Relaxed surfaces of Tl2Ge2O7 (Imma)

Miller indices refer to the conventional cell with roughly a = 7.0 Å, b = 9.8 Å, c = 7.2 Å. A slab's termination, or an adsorbate's site, needn't be the most stable one. Unless it was free, the lattice is the bulk crystal's, which may come from another functional.

A (011) slab (16 Ge, 56 O and 16 Tl atoms), relaxed in r2SCAN with the first 38 atoms held:
88
Lattice="7.0305 0 0 0.3705 11.9555 0 0 0 26.0958" pbc="T T F"
Ge 1.627 2.865 11.186
Ge 5.143 2.865 11.186
Tl 3.478 5.854 11.186
Ge 6.993 5.854 11.186
Ge 1.813 8.842 11.186
Ge 5.328 8.842 11.186
Ge 3.663 11.831 11.186
Tl 7.178 11.831 11.186
O 6.873 2.248 11.486
O 5.529 4.661 11.486
O 3.543 8.226 11.486
O 2.199 10.639 11.486
O 2.108 1.175 11.737
O 5.809 7.152 11.737
O 1.714 3.29 13.048
O 0.37 5.703 13.048
O 5.415 9.268 13.048
O 4.07 11.681 13.048
O 4.966 2.766 13.19
O 1.636 8.744 13.19
O 3.228 5.714 13.304
O 6.928 11.692 13.304
Tl 3.28 1.827 14.11
Tl 6.795 1.827 14.11
Ge 1.615 4.816 14.11
Tl 5.13 4.816 14.11
Tl 3.465 7.805 14.11
Tl 6.98 7.805 14.11
Tl 1.8 10.794 14.11
Ge 5.315 10.794 14.11
O 7.032 3.917 14.915
O 3.702 9.895 14.915
O 1.594 0.888 15.03
O 5.294 6.866 15.03
O 4.845 0.364 15.172
O 2.86 3.928 15.172
O 1.515 6.341 15.172
O 6.56 9.906 15.172
O 0.286 1.78 7.188
O 2.068 11.198 7.201
O 5.513 10.787 7.29
O 3.261 1.693 7.351
O 6.96 7.8 7.394
O 1.772 4.886 7.568
Tl 5.315 0.972 7.843
O 4.175 6.235 7.868
Tl 0.378 9.981 7.993
Ge 1.644 0.853 8.184
Tl 3.396 3.681 8.349
Tl 0.137 3.772 8.37
Tl 1.886 6.875 8.358
Ge 5.624 7.081 8.356
Tl 3.794 10.156 8.385
O 0.039 0.05 9.1
O 2.113 8.919 9.145
O 5.331 3.024 9.161
O 1.618 2.402 9.332
O 6.572 5.929 9.299
O 5.091 8.444 9.317
O 2.841 0.047 9.38
O 1.109 4.535 10.625
O 4.851 10.53 10.665
O 3.405 3.533 10.878
O 1.438 7.02 10.854
O 7.115 9.394 10.877
O 4.735 1.092 10.961
O 4.351 2.392 16.409
O 4.695 5.012 16.672
Ge 4.914 0.745 16.933
Ge 1.439 0.824 16.928
O 6.684 1.337 16.912
Ge 5.131 6.765 16.91
O 1.146 8.479 16.919
Ge 3.263 3.766 17.044
Ge 1.557 6.658 16.966
O 3.354 7.359 17.046
Ge 6.873 9.795 16.96
O 1.371 10.944 16.998
O 5.503 8.555 17.348
Tl 3.501 9.797 17.254
O 3.139 0.197 17.407
O 1.8 2.538 17.379
O 6.81 6.224 17.422
Tl 6.825 3.794 17.456
O 2.008 5.049 17.62
O 5.739 11.041 17.653
O 5.217 2.998 18.825
O 4.038 3.681 18.802

A (001) slab (12 Ge, 42 O and 12 Tl atoms), relaxed in r2SCAN with the first 26 atoms held:
66
Lattice="6.8427 0 0 0 9.9248 0 0 0 26.2002" pbc="T T F"
Tl 0 0 11.291
Ge 3.421 0 11.291
Tl 0 4.962 11.291
Ge 3.421 4.962 11.291
O 2.04 1.155 11.762
O 4.802 1.155 11.762
O 2.04 3.807 11.762
O 4.802 3.807 11.762
O 0 2.481 12.418
O 3.421 5.98 13.029
O 3.421 8.908 13.029
Ge 1.711 2.481 13.1
Ge 5.132 2.481 13.1
Tl 1.711 7.444 13.1
Tl 5.132 7.444 13.1
O 0 5.98 13.171
O 0 8.908 13.171
O 3.421 2.481 13.783
O 1.381 1.155 14.438
O 5.462 1.155 14.438
O 1.381 3.807 14.438
O 5.462 3.807 14.438
Ge 0 0 14.91
Tl 3.421 0 14.91
Ge 0 4.962 14.91
Tl 3.421 4.962 14.91
O 1.444 4.004 7.184
O 5.398 4.004 7.184
Tl 3.421 5.041 7.545
Ge 0 4.981 7.849
O 1.347 6.298 8.152
O 5.495 6.298 8.152
O 3.421 7.529 8.805
O 0 4.013 9.442
O 3.421 1.016 9.52
O 0 1.203 9.483
Tl 1.77 2.449 9.599
Tl 5.073 2.449 9.599
O 3.421 4.075 9.58
Ge 1.773 7.384 9.555
Ge 5.069 7.384 9.555
O 0 7.77 9.945
O 2.046 8.776 10.791
O 4.797 8.776 10.791
O 2.008 6.164 10.896
O 4.835 6.164 10.896
O 1.414 6.164 15.304
O 5.429 6.164 15.304
O 1.375 8.776 15.409
O 5.467 8.776 15.409
O 3.421 7.77 16.255
Tl 1.652 2.449 16.601
Tl 5.191 2.449 16.601
O 0 4.075 16.62
Ge 1.648 7.384 16.645
Ge 5.195 7.384 16.645
O 0 1.016 16.68
O 3.421 1.203 16.717
O 3.421 4.013 16.758
O 0 7.529 17.395
O 2.074 6.298 18.048
O 4.769 6.298 18.048
Ge 3.421 4.981 18.351
Tl 0 5.041 18.656
O 1.977 4.004 19.016
O 4.866 4.004 19.016

A (011) slab (8 Ge, 28 O and 8 Tl atoms), relaxed in r2SCAN with the first 18 atoms held:
44
Lattice="6.8427 0 0 3.4213 6.1418 0 0 0 24.7853" pbc="T T F"
Tl 3.421 1.877 10.675
Ge 6.843 1.877 10.675
Tl 5.132 4.948 10.675
Tl 8.553 4.948 10.675
O 6.843 0.031 11.481
O 6.843 6.089 11.595
O 5.462 2.533 11.737
O 8.224 2.533 11.737
O 3.421 3.218 13.048
O 5.462 4.675 13.3
O 8.224 4.675 13.3
Ge 1.711 2.816 13.599
Ge 5.132 2.816 13.599
Tl 3.421 5.887 13.599
Ge 6.843 5.887 13.599
O 2.04 0.956 13.899
O 4.802 0.956 13.899
O 6.843 2.414 14.151
O 6.843 1.412 7.072
O 2.077 2.776 7.315
O 4.765 2.776 7.315
Tl 6.843 3.989 7.425
O 4.774 5.258 7.565
O 8.912 5.258 7.565
O 3.421 0.468 7.694
Ge 1.65 0.989 7.741
Ge 5.193 0.989 7.741
Ge 3.421 3.986 7.733
O 1.42 1.124 9.544
O 5.423 1.124 9.544
O 3.421 3.85 9.598
O 6.843 3.679 9.733
O 2.057 3.092 15.427
O 4.786 3.092 15.427
O 3.421 5.542 15.644
O 6.843 5.581 15.551
Tl 6.843 3.609 16.552
Ge 3.421 3.704 16.571
Tl 1.735 0.536 16.685
Tl 5.108 0.536 16.685
O 3.421 1.866 17.332
O 6.843 1.645 17.397
O 4.859 4.482 17.526
O 8.826 4.482 17.526

A (110) slab (16 Ge, 56 O and 16 Tl atoms), relaxed in r2SCAN with the first 36 atoms held:
88
Lattice="7.0305 0 0 -0.4207 12.4105 0 0 0 25.667" pbc="T T F"
O 1.106 1.214 10.786
O 4.411 7.419 10.786
O 2.907 3.939 11.232
O 6.212 10.144 11.232
O 0.05 3.701 11.329
O 3.354 9.906 11.329
Tl 3.157 1.896 11.81
Ge 6.672 1.896 11.81
Ge 1.294 4.998 11.81
Tl 4.81 4.998 11.81
Ge 2.947 8.101 11.81
Tl 6.462 8.101 11.81
Tl 1.084 11.203 11.81
Ge 4.599 11.203 11.81
O 6.265 0.091 12.291
O 2.539 6.296 12.291
O 6.712 6.058 12.387
O 2.986 12.263 12.387
O 5.209 2.577 12.834
O 1.483 8.782 12.834
O 0.826 1.81 13.218
O 4.131 8.016 13.218
O 1.394 4.508 13.603
O 4.699 10.713 13.603
O 4.645 4.817 14.049
O 0.92 11.022 14.049
O 3.092 2.406 14.145
O 6.397 8.612 14.145
Ge 1.307 2.895 14.626
Ge 4.822 2.895 14.626
Tl 2.959 5.998 14.626
Tl 6.475 5.998 14.626
Ge 1.097 9.1 14.626
Ge 4.612 9.1 14.626
Tl 2.749 12.203 14.626
Tl 6.264 12.203 14.626
O 5.287 5.647 6.522
O 6.152 4.794 6.61
O 3.971 12.05 7.604
O 5.021 2.559 7.965
O 1.239 8.955 8.156
O 6.886 0.366 8.327
O 3.027 6.867 8.34
O 1.336 2.7 8.355
O 4.754 8.992 8.454
Tl 3.013 10.363 8.588
Tl 6.442 10.36 8.813
Ge 5.023 0.816 8.865
Tl 3.237 3.646 8.863
O 6.486 7.087 8.865
Tl 6.606 3.829 9.037
Ge 4.682 7.201 9.014
Ge 1.329 7.269 9.036
Ge 1.408 0.923 9.081
O 3.198 1.296 9.398
O 4.805 5.135 9.47
O 1.275 11.456 9.506
O 1.221 5.476 9.834
O 4.596 11.703 10.023
O 5.527 1.94 10.354
O 1.549 8.076 10.581
O 6.616 3.416 15.118
O 2.823 9.564 15.095
O 5.031 0.987 15.155
O 1.268 7.115 15.17
O 1.24 1.378 15.666
O 4.536 7.284 15.666
O 2.036 4.141 15.915
O 5.129 10.153 16.068
O 4.531 3.4 16.427
O 0.671 9.211 16.498
O 6.299 5.898 16.959
O 2.206 12.102 16.982
Ge 1.729 1.142 17.375
Tl 6.587 3.63 17.389
Ge 2.97 3.929 17.436
Ge 4.556 6.896 17.446
Ge 6.199 9.615 17.352
Tl 1.172 6.71 17.56
O 2.962 7.708 17.899
O 0.175 1.554 18.127
O 2.866 2.284 18.106
O 3.985 5.29 18.065
O 5.64 8.12 18.191
O 1.394 4.576 18.324
Tl 2.258 10.167 18.403
O 6.572 10.843 18.475
Tl 5.425 0.144 19.016

A (110) slab (16 Ge, 56 O and 16 Tl atoms), relaxed in r2SCAN with the first 36 atoms held:
88
Lattice="7.0305 0 0 -0.4207 12.4105 0 0 0 25.667" pbc="T T F"
O 1.106 1.214 10.786
O 4.411 7.419 10.786
O 2.907 3.939 11.232
O 6.212 10.144 11.232
O 0.05 3.701 11.329
O 3.354 9.906 11.329
Tl 3.157 1.896 11.81
Ge 6.672 1.896 11.81
Ge 1.294 4.998 11.81
Tl 4.81 4.998 11.81
Ge 2.947 8.101 11.81
Tl 6.462 8.101 11.81
Tl 1.084 11.203 11.81
Ge 4.599 11.203 11.81
O 6.265 0.091 12.291
O 2.539 6.296 12.291
O 6.712 6.058 12.387
O 2.986 12.263 12.387
O 5.209 2.577 12.834
O 1.483 8.782 12.834
O 0.826 1.81 13.218
O 4.131 8.016 13.218
O 1.394 4.508 13.603
O 4.699 10.713 13.603
O 4.645 4.817 14.049
O 0.92 11.022 14.049
O 3.092 2.406 14.145
O 6.397 8.612 14.145
Ge 1.307 2.895 14.626
Ge 4.822 2.895 14.626
Tl 2.959 5.998 14.626
Tl 6.475 5.998 14.626
Ge 1.097 9.1 14.626
Ge 4.612 9.1 14.626
Tl 2.749 12.203 14.626
Tl 6.264 12.203 14.626
O 5.395 5.689 6.522
O 6.342 4.929 6.642
O 3.972 12.045 7.606
O 5.024 2.547 7.96
O 1.241 8.953 8.155
O 6.888 0.364 8.328
O 3.03 6.867 8.342
O 1.341 2.696 8.356
O 4.75 8.996 8.449
Tl 3.008 10.36 8.583
Tl 6.44 10.358 8.813
Ge 5.023 0.817 8.864
Tl 3.247 3.64 8.853
O 6.486 7.115 8.905
Tl 6.606 3.819 9.032
Ge 4.681 7.207 9.016
Ge 1.333 7.268 9.042
Ge 1.41 0.921 9.082
O 3.197 1.288 9.401
O 4.811 5.132 9.465
O 1.274 11.452 9.508
O 1.22 5.479 9.835
O 4.6 11.702 10.023
O 5.527 1.939 10.357
O 1.555 8.08 10.582
O 6.616 3.416 15.12
O 2.823 9.564 15.098
O 5.031 0.986 15.158
O 1.268 7.115 15.173
O 1.241 1.379 15.668
O 4.536 7.284 15.667
O 2.035 4.141 15.916
O 5.127 10.153 16.07
O 4.531 3.399 16.428
O 0.671 9.211 16.499
O 6.298 5.898 16.961
O 2.207 12.103 16.984
Ge 1.729 1.142 17.377
Tl 6.586 3.63 17.389
Ge 2.97 3.929 17.436
Ge 4.557 6.896 17.446
Ge 6.198 9.614 17.352
Tl 1.173 6.708 17.56
O 2.962 7.707 17.901
O 0.174 1.553 18.129
O 2.865 2.285 18.108
O 3.983 5.29 18.066
O 5.639 8.12 18.193
O 1.393 4.575 18.326
Tl 2.256 10.163 18.392
O 6.574 10.842 18.475
Tl 5.421 0.142 19.001

A (013) slab (20 Ge, 70 O and 20 Tl atoms), relaxed in r2SCAN with the first 55 atoms held:
110
Lattice="6.8427 0 0 3.4213 15.3207 0 0 0 28.2106" pbc="T T F"
Ge 3.421 3.112 11.448
Tl 6.843 3.112 11.448
Tl 5.132 10.773 11.448
Tl 8.553 10.773 11.448
O 2.04 1.878 11.633
O 4.802 1.878 11.633
O 6.843 12.212 11.725
O 2.04 6.923 11.889
O 4.802 6.923 11.889
O 3.421 12.179 11.862
O 6.843 0.435 11.957
Ge 1.711 0.274 12.62
Ge 5.132 0.274 12.62
Ge 3.421 7.934 12.62
Tl 6.843 7.934 12.62
O 3.421 0.113 13.283
O 3.421 3.69 13.378
O 2.04 8.946 13.351
O 4.802 8.946 13.351
O 6.843 3.657 13.515
O 4.802 13.991 13.607
O 8.883 13.991 13.607
Tl 1.711 5.096 13.792
Tl 5.132 5.096 13.792
Ge 3.421 12.756 13.792
Tl 6.843 12.756 13.792
O 4.802 11.522 13.978
O 8.883 11.522 13.978
O 3.421 6.535 14.069
O 1.381 1.246 14.233
O 5.462 1.246 14.233
O 6.843 6.502 14.207
O 6.843 10.079 14.301
Tl 3.421 2.258 14.964
Ge 6.843 2.258 14.964
Ge 5.132 9.918 14.964
Ge 8.553 9.918 14.964
O 3.421 9.757 15.628
O 1.381 3.269 15.696
O 5.462 3.269 15.696
O 3.421 13.334 15.722
O 6.843 13.301 15.859
O 5.462 8.314 15.951
O 8.224 8.314 15.951
Tl 3.421 7.08 16.136
Ge 6.843 7.08 16.136
Tl 5.132 14.74 16.136
Tl 8.553 14.74 16.136
O 1.381 5.845 16.322
O 5.462 5.845 16.322
O 6.843 0.858 16.414
O 3.421 0.825 16.551
O 3.421 4.402 16.645
O 5.462 10.89 16.577
O 8.224 10.89 16.577
O 1.433 3.29 7.166
O 5.41 3.29 7.166
Tl 3.421 4.071 7.794
Ge 6.843 3.994 8.113
O 1.335 5.185 8.746
O 5.508 5.185 8.746
O 6.843 14.93 8.782
O 3.421 15.236 8.755
Tl 1.778 0.987 9.306
Tl 5.065 0.987 9.306
O 6.843 2.645 9.409
O 3.421 2.62 9.565
O 5.402 12.484 9.617
O 8.283 12.484 9.617
O 3.421 6.174 9.675
Tl 3.421 13.481 10.056
Ge 6.843 13.546 10.195
Ge 1.773 5.869 10.364
Ge 5.07 5.869 10.364
O 6.843 6.061 10.892
O 5.478 14.631 11.022
O 8.208 14.631 11.022
O 6.843 9.45 11.115
O 3.421 9.325 11.173
O 2.017 4.36 11.374
O 4.826 4.36 11.374
Tl 3.421 11.708 17.011
Ge 1.638 4.201 17.184
Ge 5.205 4.201 17.184
Ge 6.843 11.907 17.279
O 6.843 4.16 18.006
O 5.405 13.11 17.958
O 8.281 13.11 17.958
O 6.843 7.636 18.128
O 3.421 7.74 18.199
O 2.074 2.775 18.341
O 4.769 2.775 18.341
Ge 3.421 1.487 18.358
Tl 5.184 9.014 18.498
Tl 8.501 9.014 18.498
Tl 6.843 1.532 18.653
O 3.421 10.553 18.743
O 6.843 10.706 18.725
O 2.069 0.376 18.955
O 4.774 0.376 18.955
O 3.421 14.508 19.517
Ge 5.181 13.881 19.577
Ge 8.505 13.881 19.577
O 6.843 13.787 20.345
Ge 3.421 11.062 20.498
O 4.755 12.427 20.627
O 8.931 12.427 20.627
O 4.873 9.92 20.835
O 8.812 9.92 20.835
Tl 6.843 11.193 20.863
